Relaxed surfaces of Cu5O (I4/mmm)

Miller indices refer to the conventional cell with roughly a = 3.6 Å, c = 19.9 Å. A slab's termination, or an adsorbate's site, needn't be the most stable one. Unless it was free, the lattice is the bulk crystal's, which may come from another functional.

A (001) slab (10 Cu and 2 O atoms), relaxed in r2SCAN:
12
Lattice="3.6309 0 0 0 3.6309 0 0 0 22.6733" pbc="T T F"
O 0 0 7.092
Cu 1.815 0 7.725
Cu 0 1.815 7.725
Cu 0 0 9.624
Cu 1.815 1.815 9.57
Cu 1.815 0 11.337
Cu 0 1.815 11.337
Cu 0 0 13.05
Cu 1.815 1.815 13.104
Cu 1.815 0 14.949
Cu 0 1.815 14.949
O 0 0 15.581

A (001) slab with H added as an adsorbate (40 Cu, 1 H and 8 O atoms), relaxed in r2SCAN with the first 28 atoms held:
49
Lattice="7.2618 0 0 0 7.2618 0 0 0 22.6733" pbc="T T F"
O 0 0 5.842
O 3.631 0 5.842
O 0 3.631 5.842
O 3.631 3.631 5.842
Cu 1.815 0 6.475
Cu 5.446 0 6.475
Cu 0 1.815 6.475
Cu 3.631 1.815 6.475
Cu 1.815 3.631 6.475
Cu 5.446 3.631 6.475
Cu 0 5.446 6.475
Cu 3.631 5.446 6.475
Cu 1.815 1.815 8.32
Cu 5.446 1.815 8.32
Cu 1.815 5.446 8.32
Cu 5.446 5.446 8.32
Cu 0 0 8.374
Cu 3.631 0 8.374
Cu 0 3.631 8.374
Cu 3.631 3.631 8.374
Cu 1.815 0 10.087
Cu 5.446 0 10.087
Cu 0 1.815 10.087
Cu 3.631 1.815 10.087
Cu 1.815 3.631 10.087
Cu 5.446 3.631 10.087
Cu 0 5.446 10.087
Cu 3.631 5.446 10.087
Cu 0 0 11.822
Cu 3.631 0 11.805
Cu 0 3.631 11.805
Cu 3.631 3.631 11.821
Cu 1.828 1.828 11.859
Cu 5.433 1.828 11.859
Cu 1.828 5.433 11.859
Cu 5.433 5.433 11.859
Cu 1.806 0 13.581
Cu 5.456 0 13.581
Cu 0 1.806 13.581
Cu 0 5.456 13.581
Cu 3.631 1.784 13.766
Cu 1.784 3.631 13.766
Cu 5.478 3.631 13.766
Cu 3.631 5.478 13.766
O 3.631 3.631 14.282
O 3.631 0 14.421
O 0 3.631 14.421
O 0 0 14.763
H 0 0 15.731

A (001) slab (40 Cu and 8 O atoms), relaxed in r2SCAN with the first 28 atoms held:
48
Lattice="7.2618 0 0 0 7.2618 0 0 0 22.6733" pbc="T T F"
O 0 0 5.842
O 3.631 0 5.842
O 0 3.631 5.842
O 3.631 3.631 5.842
Cu 1.815 0 6.475
Cu 5.446 0 6.475
Cu 0 1.815 6.475
Cu 3.631 1.815 6.475
Cu 1.815 3.631 6.475
Cu 5.446 3.631 6.475
Cu 0 5.446 6.475
Cu 3.631 5.446 6.475
Cu 1.815 1.815 8.32
Cu 5.446 1.815 8.32
Cu 1.815 5.446 8.32
Cu 5.446 5.446 8.32
Cu 0 0 8.374
Cu 3.631 0 8.374
Cu 0 3.631 8.374
Cu 3.631 3.631 8.374
Cu 1.815 0 10.087
Cu 5.446 0 10.087
Cu 0 1.815 10.087
Cu 3.631 1.815 10.087
Cu 1.815 3.631 10.087
Cu 5.446 3.631 10.087
Cu 0 5.446 10.087
Cu 3.631 5.446 10.087
Cu 0.004 0.004 11.802
Cu 3.627 0.004 11.802
Cu 0.004 3.627 11.802
Cu 3.627 3.627 11.802
Cu 1.815 1.815 11.869
Cu 5.446 1.815 11.862
Cu 1.815 5.446 11.862
Cu 5.446 5.446 11.851
Cu 3.634 1.815 13.736
Cu 7.258 1.815 13.736
Cu 1.815 3.634 13.736
Cu 5.446 3.634 13.676
Cu 3.634 5.446 13.676
Cu 7.258 5.446 13.676
Cu 1.815 7.258 13.736
Cu 5.446 7.258 13.676
O 3.633 3.633 14.345
O 7.26 3.633 14.345
O 3.633 7.26 14.345
O 7.26 7.26 14.345
